Relaxed surfaces of Sc3C4 (I4/m)

Miller indices refer to the conventional cell with roughly a = 10.4 Å, c = 15.2 Å. A slab's termination, or an adsorbate's site, needn't be the most stable one. Unless it was free, the lattice is the bulk crystal's, which may come from another functional.

A (110) slab (80 C and 60 Sc atoms), relaxed in PBEsol with the first 56 atoms held:
140
Lattice="10.5675 0 0 -0.2263 10.5651 0 0 0 28.957" pbc="T T F"
Sc 8.016 0.44 11.893
Sc 5.668 2.71 11.904
C 4.13 4.22 11.934
Sc 2.588 5.725 11.904
Sc 0.268 8.024 11.893
C 9.324 9.525 11.918
Sc 0.553 0.565 12.474
C 9.408 2.168 12.64
C 8.432 3.125 12.619
C 7.461 4.077 12.581
Sc 5.679 5.802 12.647
C 3.916 7.547 12.581
C 2.944 8.497 12.619
C 1.966 9.453 12.64
Sc 3.586 0.617 13.372
C 2.045 2.089 13.387
Sc 0.54 3.598 13.372
Sc 8.766 5.875 13.352
C 7.205 7.361 13.355
Sc 5.686 8.89 13.352
C 7.351 0.066 14.104
C 6.36 1.007 14.102
C 5.362 1.932 14.101
Sc 3.635 3.714 14.115
C 1.817 5.402 14.101
C 0.871 6.38 14.102
C -0.091 7.351 14.104
Sc 8.685 8.873 14.052
Sc 9.195 1.344 14.842
Sc 7.056 3.437 14.842
C 5.632 4.831 14.842
C 4.709 5.735 14.842
Sc 3.285 7.128 14.842
Sc 1.146 9.221 14.842
Sc 1.657 1.692 15.632
C 10.432 3.214 15.58
C 9.47 4.185 15.582
C 8.524 5.163 15.583
Sc 6.706 6.851 15.569
C 4.979 8.633 15.583
C 3.982 9.558 15.582
C 2.99 10.499 15.58
Sc 4.656 1.675 16.332
C 3.136 3.204 16.329
Sc 1.575 4.69 16.332
Sc 9.801 6.967 16.312
C 8.296 8.476 16.297
Sc 6.755 9.948 16.312
C 8.376 1.112 17.044
Sc 4.662 4.763 17.037
C 0.933 8.397 17.044
C 7.397 2.068 17.065
C 6.425 3.018 17.102
C 2.88 6.488 17.102
C 1.909 7.44 17.065
Sc 9.788 10 17.21
C 10.157 0.491 7.259
C 0.273 10.165 7.259
Sc 8.758 2.007 7.638
Sc 6.544 4.011 7.593
Sc 3.87 6.628 7.593
Sc 1.819 8.799 7.638
C 9.418 4.319 8.221
C 8.356 5.188 8.172
C 5.008 8.465 8.172
C 4.116 9.508 8.221
Sc 1.544 1.577 8.258
C 10.381 3.365 8.254
C 3.142 10.451 8.254
Sc 6.803 6.95 8.353
Sc 4.629 1.673 8.941
C 3.113 3.18 8.881
Sc 1.574 4.664 8.941
Sc 9.768 6.928 8.953
C 8.243 8.422 8.98
Sc 6.718 9.914 8.953
Sc 9.811 10.023 9.58
C 8.289 1.167 9.665
C 7.301 2.128 9.667
C 6.328 3.113 9.651
C 2.977 6.394 9.651
C 1.971 7.345 9.667
C 0.989 8.312 9.665
Sc 4.604 4.704 9.83
C 1.04 1.063 10.331
Sc 10.075 2.571 10.435
Sc 7.728 4.833 10.433
C 6.187 6.321 10.385
Sc 4.667 7.829 10.433
Sc 2.355 10.127 10.435
C 5.29 0.013 11.138
C 4.312 0.965 11.125
C 0.872 4.331 11.125
C -0.1 5.289 11.138
C 9.484 6.239 11.123
C 6.035 9.616 11.123
Sc 2.587 2.643 11.156
Sc 7.757 7.925 11.166
C 1.013 1.035 17.764
Sc 10.06 2.549 17.765
Sc 7.749 4.829 17.758
C 6.193 6.327 17.763
Sc 4.662 7.851 17.758
Sc 2.333 10.112 17.765
C 5.281 0.007 18.491
C 4.302 0.96 18.511
Sc 2.602 2.658 18.499
C 0.868 4.321 18.511
C -0.106 5.28 18.491
C 9.487 6.234 18.526
Sc 7.748 7.916 18.496
C 6.03 9.618 18.526
Sc 7.989 0.461 19.412
Sc 5.694 2.73 19.361
C 4.146 4.236 19.43
Sc 2.608 5.752 19.361
Sc 0.29 7.997 19.412
C 9.318 9.519 19.431
Sc 0.559 0.571 19.9
Sc 5.731 5.855 19.874
C 9.374 2.248 19.957
C 8.415 3.201 19.974
C 7.445 4.144 19.959
C 3.983 7.532 19.959
C 3.021 8.481 19.974
C 2.047 9.42 19.957
Sc 3.558 0.598 20.644
Sc 0.521 3.57 20.644
C 2.062 2.106 20.682
Sc 8.728 5.886 20.683
C 7.221 7.378 20.678
Sc 5.697 8.852 20.683
Sc 3.482 3.557 21.395
Sc 8.648 8.835 21.433
C 6.223 0.862 21.488
C 5.253 1.788 21.451
C 1.675 5.29 21.451
C 0.729 6.24 21.488
C 10.337 7.189 21.502
C 6.966 10.489 21.502

A (110) slab (80 C and 60 Sc atoms), relaxed in PBEsol:
140
Lattice="10.5675 0 0 -0.2263 10.5651 0 0 0 29.6838" pbc="T T F"
C 8.003 5.818 7.768
Sc 8.429 2.524 7.893
C 9.868 1.133 7.991
C 8.921 4.95 8.095
Sc 2.671 8.397 8.1
C 3.122 0.074 8.197
Sc 1.382 1.596 8.276
Sc 6.473 7.292 8.283
C 4.832 8.851 8.331
C 4.154 10.064 8.273
C 9.75 4.109 8.735
Sc 4.371 1.848 8.872
Sc 9.522 7.192 8.876
C 2.784 3.306 8.952
C 8.009 8.638 9.019
Sc 1.368 4.834 9.078
Sc 6.529 10.185 9.079
C 6.096 3.244 9.479
C 0.83 8.435 9.55
Sc 9.6 10.246 9.613
C 7.005 2.263 9.716
C 2.77 6.579 9.688
Sc 4.405 4.871 9.751
C 8.025 1.396 9.937
C 1.736 7.46 9.947
Sc 7.584 4.939 10.148
C 6.017 6.441 10.281
C 0.933 1.151 10.416
Sc 2.209 10.238 10.384
Sc 9.959 2.689 10.486
Sc 4.526 7.954 10.495
C 9.363 6.345 11.016
C 4.185 1.082 11.065
C 5.129 0.112 11.178
Sc 2.446 2.777 11.173
C 10.365 5.444 11.216
Sc 7.616 8.037 11.166
C 0.752 4.47 11.261
C 5.885 9.747 11.275
Sc 5.556 2.826 11.785
Sc 0.168 8.115 11.799
C 4.031 4.336 11.89
C 9.198 9.628 11.95
Sc 7.902 0.535 12.029
Sc 2.47 5.879 11.971
C 7.395 4.152 12.383
Sc 0.465 0.636 12.494
C 8.373 3.241 12.571
Sc 5.596 5.871 12.609
C 2.843 8.555 12.621
C 1.876 9.524 12.589
C 3.842 7.631 12.705
C 9.311 2.277 12.764
Sc 8.703 5.908 13.244
Sc 3.528 0.683 13.293
C 7.14 7.39 13.346
C 1.988 2.164 13.405
Sc 0.487 3.678 13.474
Sc 5.629 8.922 13.465
C 5.344 1.962 13.972
C -0.13 7.381 13.999
C 6.305 1.013 14.117
Sc 3.605 3.772 14.102
C 0.839 6.421 14.069
Sc 8.651 8.881 14.053
C 7.309 0.098 14.23
C 1.789 5.457 14.216
Sc 7.056 3.428 14.724
Sc 1.111 9.24 14.74
C 5.634 4.83 14.814
Sc 9.23 1.325 14.944
C 4.707 5.735 14.87
Sc 3.285 7.138 14.96
C 8.552 5.108 15.468
C 3.032 10.467 15.454
Sc 1.69 1.684 15.631
C 9.503 4.144 15.615
Sc 6.737 6.793 15.582
C 4.037 9.552 15.566
C 10.471 3.184 15.685
C 4.997 8.603 15.712
Sc 4.712 1.643 16.219
Sc 9.854 6.887 16.209
C 3.201 3.175 16.338
C 8.353 8.401 16.279
Sc 1.638 4.657 16.44
Sc 6.814 9.882 16.391
C 1.03 8.288 16.92
C 6.499 2.934 16.978
C 8.465 1.041 17.095
C 7.498 2.01 17.063
Sc 4.745 4.694 17.075
C 1.968 7.324 17.113
Sc 9.876 9.929 17.19
C 2.946 6.413 17.301
C 1.143 0.937 17.734
Sc 7.872 4.686 17.713
Sc 2.439 10.03 17.654
C 6.31 6.229 17.794
Sc 10.173 2.451 17.885
Sc 4.786 7.739 17.899
C 4.456 0.819 18.409
C 9.59 6.095 18.422
Sc 2.725 2.528 18.518
C -0.024 5.122 18.468
Sc 7.895 7.789 18.511
C 5.213 10.453 18.506
C 6.156 9.483 18.619
C 0.978 4.22 18.668
Sc 5.815 2.611 19.188
Sc 0.382 7.876 19.198
Sc 8.133 0.327 19.3
C 9.408 9.414 19.268
C 4.324 4.124 19.403
Sc 2.757 5.626 19.536
C 8.605 3.105 19.737
C 2.316 9.169 19.747
Sc 5.937 5.694 19.933
C 7.571 3.986 19.996
C 3.336 8.302 19.968
Sc 0.741 0.319 20.071
C 9.511 2.13 20.134
C 4.245 7.321 20.205
Sc 3.812 0.38 20.605
Sc 8.973 5.732 20.606
C 2.332 1.927 20.664
C 7.557 7.259 20.731
Sc 0.82 3.373 20.808
Sc 5.97 8.717 20.812
C 0.591 6.456 20.949
C 6.187 0.501 21.41
C 5.51 1.714 21.353
Sc 3.868 3.273 21.4
Sc 8.959 8.969 21.408
C 7.22 10.491 21.486
Sc 7.67 2.168 21.584
C 1.42 5.615 21.589
C 0.473 9.432 21.692
Sc 1.912 8.041 21.791
C 2.338 4.747 21.916

A (001) slab (80 C and 60 Sc atoms), relaxed in PBEsol with the first 50 atoms held:
140
Lattice="10.4537 0 0 0 10.4537 0 0 0 28.7291" pbc="T T F"
C 0 0 12.435
Sc 5.227 0 13.081
C 3.108 1.005 13.081
Sc 8.388 1.038 13.081
Sc 1.038 2.066 13.081
C 6.265 2.131 13.081
Sc 4.111 2.993 13.081
C 9.449 3.108 13.081
Sc 7.46 4.111 13.081
C 2.131 4.188 13.081
Sc 0 5.227 13.081
Sc 2.993 6.343 13.081
C 8.323 6.265 13.081
C 1.005 7.346 13.081
Sc 6.343 7.46 13.081
C 4.188 8.323 13.081
Sc 9.416 8.388 13.081
Sc 2.066 9.416 13.081
C 7.346 9.449 13.081
C 0 0 13.727
Sc 5.227 5.227 15.002
Sc 3.131 1.024 15.236
Sc 6.273 2.102 15.212
Sc 9.43 3.131 15.236
Sc 2.102 4.181 15.212
Sc 8.352 6.273 15.212
Sc 1.024 7.322 15.236
Sc 4.181 8.352 15.212
Sc 7.322 9.43 15.236
C 4.192 3.148 15.426
C 7.306 4.192 15.426
C 3.148 6.262 15.426
C 6.262 7.306 15.426
C 5.227 0 15.493
C 0 5.227 15.493
C 8.331 1.075 15.561
C 1.075 2.122 15.561
C 9.379 8.331 15.561
C 2.122 9.379 15.561
Sc 0 0 15.719
C 4.178 3.131 16.793
C 7.322 4.178 16.793
C 3.131 6.276 16.793
C 6.276 7.322 16.793
C 5.227 0 16.857
C 8.358 1.049 16.921
C 1.049 2.095 16.921
C 0 5.227 16.857
C 9.405 8.358 16.921
C 2.095 9.405 16.921
Sc 0 0 7.449
Sc 3.147 1.047 7.78
Sc 6.275 2.09 7.847
Sc 9.406 3.147 7.78
Sc 2.09 4.178 7.847
Sc 8.363 6.275 7.847
Sc 1.047 7.307 7.78
Sc 4.178 8.363 7.847
Sc 7.307 9.406 7.78
C 8.388 1.035 7.882
C 1.035 2.066 7.882
Sc 5.227 5.227 7.88
C 9.419 8.388 7.882
C 2.066 9.419 7.882
C 5.227 0 7.956
C 4.184 3.129 7.977
C 7.324 4.184 7.977
C 0 5.227 7.956
C 3.129 6.269 7.977
C 6.269 7.324 7.977
C 5.227 0 9.35
C 8.333 1.068 9.274
C 1.068 2.12 9.274
C 0 5.227 9.35
C 9.386 8.333 9.274
C 2.12 9.386 9.274
C 4.195 3.143 9.371
C 7.31 4.195 9.371
C 3.143 6.259 9.371
C 6.259 7.31 9.371
Sc 0 0 10.444
C 8.339 1.07 10.633
C 1.07 2.114 10.633
C 9.384 8.339 10.633
C 2.114 9.384 10.633
C 5.227 0 10.712
C 4.184 3.136 10.736
C 7.318 4.184 10.736
C 0 5.227 10.712
C 3.136 6.269 10.736
C 6.269 7.318 10.736
Sc 3.13 1.022 10.921
Sc 6.273 2.104 10.941
Sc 9.432 3.13 10.921
Sc 2.104 4.181 10.941
Sc 8.35 6.273 10.941
Sc 1.022 7.323 10.921
Sc 4.181 8.35 10.941
Sc 7.323 9.432 10.921
Sc 5.227 5.227 10.966
Sc 5.227 5.227 18.122
C 5.227 0 18.207
C 4.16 3.122 18.156
C 7.332 4.16 18.156
C 0 5.227 18.207
C 3.122 6.293 18.156
C 6.293 7.332 18.156
C 8.393 1.025 18.281
C 1.025 2.061 18.281
C 9.429 8.393 18.281
C 2.061 9.429 18.281
Sc 6.252 2.092 18.437
Sc 2.092 4.202 18.437
Sc 8.362 6.252 18.437
Sc 4.202 8.362 18.437
Sc 3.104 1.036 18.513
Sc 9.418 3.104 18.513
Sc 1.036 7.349 18.513
Sc 7.349 9.418 18.513
Sc 0 0 18.75
C 5.227 5.227 20.275
C 6.22 2.099 20.508
C 2.099 4.234 20.508
C 8.354 6.22 20.508
C 4.234 8.354 20.508
Sc 5.227 0 20.588
C 3.056 1.024 20.587
Sc 4.17 3.097 20.563
C 9.429 3.056 20.587
Sc 7.356 4.17 20.563
Sc 0 5.227 20.588
Sc 3.097 6.283 20.563
C 1.024 7.398 20.587
Sc 6.283 7.356 20.563
C 7.398 9.429 20.587
Sc 8.157 1.144 20.659
Sc 1.144 2.297 20.659
Sc 9.309 8.157 20.659
Sc 2.297 9.309 20.659
C 5.227 5.227 21.561

A (100) slab (80 C and 60 Sc atoms), relaxed in PBEsol with the first 56 atoms held:
140
Lattice="10.4537 0 0 0 15.1039 0 0 0 24.349" pbc="T T F"
Sc 6.343 0 10.443
C 1.039 7.552 10.546
C 1.005 0 10.558
Sc 1.024 2.155 10.581
C 6.262 2.345 10.598
C 6.276 3.712 10.581
C 6.301 5.072 10.555
Sc 1.046 5.421 10.575
Sc 6.265 7.552 10.611
Sc 1.046 9.683 10.575
C 6.301 10.032 10.555
C 6.276 11.392 10.581
C 6.262 12.759 10.598
Sc 1.024 12.949 10.581
Sc 2.993 0 11.561
C 8.323 0 11.638
Sc 8.352 2.131 11.631
C 3.148 2.345 11.642
C 3.131 3.712 11.628
C 3.105 5.072 11.602
Sc 3.161 7.552 11.639
C 3.105 10.032 11.602
C 3.131 11.392 11.628
C 3.148 12.759 11.642
Sc 8.352 12.973 11.631
Sc 8.358 5.397 11.653
C 8.335 7.552 11.672
Sc 8.358 9.707 11.653
Sc 0 0 12.677
Sc 5.227 1.921 12.677
C 0 2.412 12.677
C 0 3.776 12.677
Sc 5.227 4.914 12.677
C 0 5.14 12.677
C 5.227 6.906 12.677
Sc 0 7.552 12.677
C 5.227 8.198 12.677
C 0 9.964 12.677
Sc 5.227 10.19 12.677
C 0 11.328 12.677
C 0 12.692 12.677
Sc 5.227 13.183 12.677
C 2.131 0 13.715
Sc 2.102 2.131 13.723
C 7.306 2.345 13.712
C 7.322 3.712 13.726
Sc 2.095 5.397 13.701
C 2.119 7.552 13.682
Sc 7.293 7.552 13.715
Sc 2.095 9.707 13.701
C 7.322 11.392 13.726
C 7.306 12.759 13.712
Sc 2.102 12.973 13.723
Sc 7.46 0 13.793
C 7.349 5.072 13.751
C 7.349 10.032 13.751
C 0.053 0.633 7.237
C 0.053 14.471 7.237
Sc 5.395 0 7.516
C 5.397 2.473 7.505
C 5.394 3.818 7.477
C 5.38 5.166 7.475
Sc 5.413 7.552 7.537
C 5.38 9.938 7.475
C 5.394 11.286 7.477
C 5.397 12.631 7.505
Sc 0.136 2.696 7.606
Sc 0.136 12.408 7.606
Sc 10.411 5.536 7.658
Sc 10.411 9.568 7.658
C 7.295 0 8.483
Sc 7.356 2.162 8.519
C 2.071 3.877 8.513
C 2.002 5.242 8.452
C 7.318 7.552 8.535
C 2.002 9.861 8.452
C 2.071 11.227 8.513
Sc 7.356 12.941 8.519
Sc 1.999 0 8.564
C 2.094 2.528 8.591
Sc 7.324 5.391 8.553
Sc 2.116 7.552 8.647
Sc 7.324 9.712 8.553
C 2.094 12.576 8.591
C 9.426 3.9 9.137
C 9.426 11.203 9.137
C 4.167 0 9.369
Sc 9.396 0 9.443
Sc 4.192 2.146 9.448
Sc 4.175 5.38 9.408
C 4.203 7.552 9.425
Sc 4.175 9.723 9.408
Sc 4.192 12.958 9.448
C 9.41 2.51 9.535
C 9.41 12.594 9.535
C 9.384 5.267 9.577
C 9.384 9.837 9.577
Sc 9.314 7.552 9.679
C 4.178 2.331 14.839
C 4.183 3.702 14.8
Sc 4.195 7.552 14.768
C 4.183 11.402 14.8
C 4.178 12.773 14.839
C 9.422 0 14.918
Sc 9.435 2.177 14.871
C 4.161 5.063 14.868
Sc 9.42 5.393 14.869
C 9.414 7.552 14.889
Sc 9.42 9.711 14.869
C 4.161 10.04 14.868
Sc 9.435 12.927 14.871
Sc 4.136 0 14.96
Sc 1.084 0 15.701
C 6.346 0 15.723
Sc 1.094 7.552 15.651
C 6.34 7.552 15.736
Sc 6.301 2.134 15.76
C 1.117 2.417 15.798
C 1.112 3.771 15.783
C 1.121 5.122 15.772
Sc 6.296 5.417 15.772
Sc 6.296 9.687 15.772
C 1.121 9.982 15.772
C 1.112 11.333 15.783
C 1.117 12.687 15.798
Sc 6.301 12.97 15.76
C 3 7.552 16.701
C 2.97 0 16.807
Sc 8.226 0 16.774
C 8.221 2.446 16.811
C 8.223 3.792 16.834
C 8.223 5.137 16.826
Sc 3.042 5.506 16.824
Sc 8.222 7.552 16.755
Sc 3.042 9.598 16.824
C 8.223 9.967 16.826
C 8.223 11.312 16.834
C 8.221 12.658 16.811
Sc 3.024 2.068 16.858
Sc 3.024 13.036 16.858

A (101) slab (80 C and 60 Sc atoms), relaxed in PBEsol with the first 78 atoms held:
140
Lattice="10.4537 0 0 -5.2269 9.1843 0 0 0 32.556" pbc="T T F"
Sc 8.388 0.591 11.748
C 3.108 0.572 11.776
Sc 6.273 2.949 12.086
C 4.178 4.834 12.139
C -3.105 6.533 12.074
Sc 2.095 6.829 12.217
C 5.227 8.653 12.234
C 1.075 3.247 12.268
Sc 5.227 0 12.602
C 4.152 5.937 12.936
C 0 0.531 12.97
Sc 3.131 2.355 12.987
C 8.331 2.651 13.13
C 1.049 4.35 13.064
Sc -1.046 6.236 13.117
C 2.119 8.613 13.428
Sc -3.161 8.594 13.455
C -2.095 3.755 13.925
C 1.035 5.465 13.856
C 5.227 1.983 13.975
Sc 6.251 5.63 13.95
Sc 0 2.169 14.103
Sc 4.189 8.009 14.301
C -1.039 7.972 14.354
Sc 7.322 1.19 14.67
C -2.079 4.871 14.714
C 5.227 3.105 14.751
Sc 3.125 5.052 14.827
C 2.122 1.428 14.897
Sc 1.116 7.481 15.063
C 6.232 7.416 15.158
Sc 4.181 0.556 15.543
C 5.227 4.226 15.527
C 2.095 2.561 15.65
C 9.379 0.831 15.758
Sc 0 4.63 15.807
Sc -2.233 6.845 15.982
C 3.096 6.801 16.046
C 2.079 3.693 16.417
Sc -4.203 9.174 16.403
C 6.262 0.137 16.524
C -1.049 1.965 16.51
Sc 7.329 3.862 16.547
Sc 5.227 6.21 16.9
C 6.276 1.27 17.289
C -1.035 3.098 17.275
Sc 3.125 8.557 17.253
Sc 4.203 3.245 17.396
C -2.079 8.727 17.383
C -3.096 5.619 17.754
Sc 2.233 5.575 17.817
C 6.301 2.404 18.041
Sc 0 7.789 17.993
C 3.131 0.674 18.15
Sc 1.046 2.679 18.257
C 5.227 8.193 18.273
C 4.222 5.004 18.642
Sc -1.116 4.939 18.736
C 3.105 1.807 18.903
C 0 0.13 19.049
Sc -3.125 7.367 18.972
Sc 8.358 2.045 19.129
C 2.079 7.548 19.085
C 1.039 4.448 19.445
Sc 6.265 4.411 19.499
Sc 5.227 1.066 19.696
C 0 1.252 19.825
Sc 4.203 6.789 19.849
C -1.035 6.954 19.944
C 2.095 8.665 19.875
Sc 3.161 3.826 20.344
C -2.119 3.807 20.371
C 7.349 0.584 20.67
Sc 1.046 6.184 20.682
C -1.049 8.069 20.735
Sc 2.095 0.88 20.813
C 5.227 2.704 20.83
C 6.301 6.482 20.864
C 8.497 3.436 7.778
Sc 2.422 0.626 8.004
Sc 0.026 3.084 8.478
Sc -2.081 5.267 8.622
C 6.299 6.195 8.651
Sc 9.489 0.073 8.885
C -4.104 7.459 8.918
C -1.114 9.044 8.899
C 2.157 2.436 9.11
Sc 5.282 4.375 9.23
Sc 7.533 2.386 9.337
C 3.619 5.684 9.367
C -4.169 8.72 9.398
Sc 0.827 8.539 9.637
C 0 5.001 9.711
C 3.185 6.839 9.756
C -0.961 1.798 10.069
Sc 4.114 1.685 10.179
Sc 2.159 4.174 10.319
C 3.001 8.073 10.271
C 7.327 4.312 10.518
C -0.01 6.073 10.513
Sc -2.144 8.001 10.489
C 6.258 1.232 10.804
Sc 1.066 1.264 10.942
Sc 5.213 6.978 11.009
Sc -1.019 3.606 11.33
C 4.222 3.733 11.345
C -0.013 7.211 11.254
C 7.371 5.382 11.364
Sc 0.009 3.176 21.159
C 5.219 3.778 21.56
Sc -2.065 5.587 21.597
C -4.249 7.648 21.583
C -1.111 9.154 21.56
Sc 9.395 0.209 21.661
C 3.092 5.891 21.741
Sc 7.306 2.565 21.975
C 2.126 2.631 22.128
C 0.064 4.94 22.519
C 3.158 7.037 22.496
C -4.232 8.699 22.471
Sc 5.298 5.496 22.603
Sc 0.97 8.831 22.605
Sc 4.227 2.104 22.789
C -1.062 1.972 22.973
C -0.095 6.139 23.131
Sc 2.171 4.498 23.23
C 3.081 8.124 23.315
C 7.402 4.373 23.417
Sc 0.947 1.445 23.591
Sc -2.182 8.399 23.581
C -0.352 7.273 23.693
C 6.218 1.473 23.785
C -3.169 5.577 24.004
Sc -1.061 3.79 24.068
C 4.185 4.091 24.328
Sc 8.217 0.857 24.438
C -3.463 6.769 24.417
Sc 4.961 7.589 24.469
C 4.312 5.317 24.734
Sc 6.187 3.239 24.889
